Relaxed structures: I-42d AgInSe2(110) on Fm-3m RbH(110)

1 cell of AgInSe2(110) on 2 of RbH(110), with [1-1-1] along [1-1-2]; the film is strained by +1.2% and −2.7% in the plane and +0.5% along its normal. The learned potential PET-MAD placed the film on the substrate, for up to three pairs of terminations. DFT then relaxed up to 6 Å on each side of the interface, with the rest of the substrate held and the rest of the film rigid, and the same atoms of each slab alone.

The interface (11 Ag, 18 H, 11 In, 18 Rb and 22 Se atoms), relaxed in r2SCAN+rVV10:
80
Lattice="4.2148 5.9607 0 -4.2148 5.9607 0 0 0 53.76" pbc="T T F"
Rb -0.002 5.96 6.54
Rb 4.213 5.96 6.54
H 0.003 2.979 6.714
H 0.003 8.94 6.714
H -2.115 5.958 8.519
H 2.1 5.958 8.519
Rb -2.099 2.987 8.634
Rb -2.099 8.947 8.634
Rb -0.016 5.96 10.714
Rb 4.199 5.96 10.714
H 0 2.976 10.788
H -0.001 8.937 10.788
Rb -2.107 2.98 12.83
Rb 2.107 2.98 12.83
H -2.107 5.961 12.83
H 2.107 5.961 12.83
Rb 0 0 14.937
H 0 2.98 14.937
Rb 0 5.961 14.937
H 0 8.941 14.937
Rb -2.107 2.98 17.045
Rb 2.107 2.98 17.045
H -2.107 5.961 17.045
H 2.107 5.961 17.045
Rb 0.001 0.002 19.061
Rb 0.005 5.937 19.05
H 0.002 2.969 19.212
H 0.025 8.929 19.198
H -2.095 5.907 21.027
H 2.095 5.915 21.041
Rb -2.047 8.882 21.256
Rb 2.082 8.914 21.404
H 0.131 2.642 23.041
Rb 0.011 5.685 22.976
Rb 4.191 5.944 22.988
H -0.173 8.272 23.454
Ag -0.027 2.808 24.793
Se -2.154 4.42 24.975
Se 2.126 4.457 25.17
In 0.025 8.912 25.156
Se -0.03 1.557 27.134
Se -0.128 7.244 27.104
Ag -2.365 5.688 27.21
In 2.119 5.959 27.264
Ag 0.031 8.748 29.214
In 0.051 2.961 29.331
Se -2.101 4.4 29.437
Se 2.174 4.448 29.358
Se 0.023 1.499 31.486
In -2.095 5.941 31.514
Ag 2.114 5.913 31.52
Se -0.001 7.466 31.536
Ag 0.01 2.939 33.684
Se -2.108 4.485 33.665
Se 2.135 4.479 33.72
In 0.016 8.918 33.69
Se 0.023 7.46 35.84
Se -0.001 1.505 35.89
Ag -2.1 5.913 35.873
In 2.12 5.941 35.867
In 0.016 2.957 38.044
Se 2.106 4.485 38.019
Ag 0.01 8.899 38.038
Se -2.08 4.479 38.074
Se 0.023 1.499 40.193
In -2.095 5.941 40.221
Ag 2.114 5.913 40.227
Se -0.001 7.466 40.244
Ag 0.013 2.951 42.379
Se -2.125 4.485 42.403
Se 2.141 4.517 42.426
In -0.016 8.915 42.388
Se -0.043 7.327 44.444
In 2.217 6.046 44.55
Se 0.191 1.464 44.557
Ag -2.065 5.515 44.856
Ag 0.212 9.337 46.033
In -0.08 3.499 46.107
Se 2.152 4.615 46.696
Se -2.055 4.496 47.246

The strained slab of I-42d AgInSe2(110) alone (11 Ag, 11 In and 22 Se atoms), relaxed in r2SCAN+rVV10:
44
Lattice="4.2148 5.9607 0 -4.2148 5.9607 0 0 0 35.84" pbc="T T F"
Se -2.129 4.449 6.53
Se 2.097 4.578 7.104
In 0.113 9.406 7.667
Ag -0.18 3.363 7.761
Ag -2.115 5.479 8.905
In 2.047 6.007 9.245
Se -0.151 7.382 9.227
Se 0.08 1.354 9.344
In 0.054 2.935 11.405
Se -2.046 4.474 11.385
Se 2.118 4.492 11.371
Ag 0.036 8.886 11.391
Se 0.016 1.475 13.541
In -2.102 5.918 13.569
Ag 2.107 5.889 13.575
Se -0.008 7.442 13.592
Ag 0.002 2.915 15.74
Se -2.116 4.462 15.721
In 0.009 8.895 15.745
Se 2.128 4.455 15.775
Se -0.008 1.482 17.945
Ag -2.107 5.889 17.929
In 2.113 5.918 17.923
Se 0.016 7.436 17.895
In 0.009 2.934 20.099
Se -2.087 4.455 20.129
Se 2.099 4.462 20.075
Ag 0.002 8.876 20.093
Se 0.016 1.475 22.249
In -2.102 5.918 22.277
Ag 2.107 5.889 22.283
Se -0.008 7.442 22.299
Ag 0.006 2.928 24.435
In -0.024 8.892 24.443
Se -2.132 4.461 24.458
Se 2.134 4.493 24.482
Se -0.05 7.303 26.5
Se 0.183 1.441 26.613
In 2.21 6.023 26.605
Ag -2.072 5.492 26.912
Ag 0.205 9.313 28.088
In -0.088 3.476 28.162
Se 2.145 4.591 28.751
Se -2.062 4.473 29.302
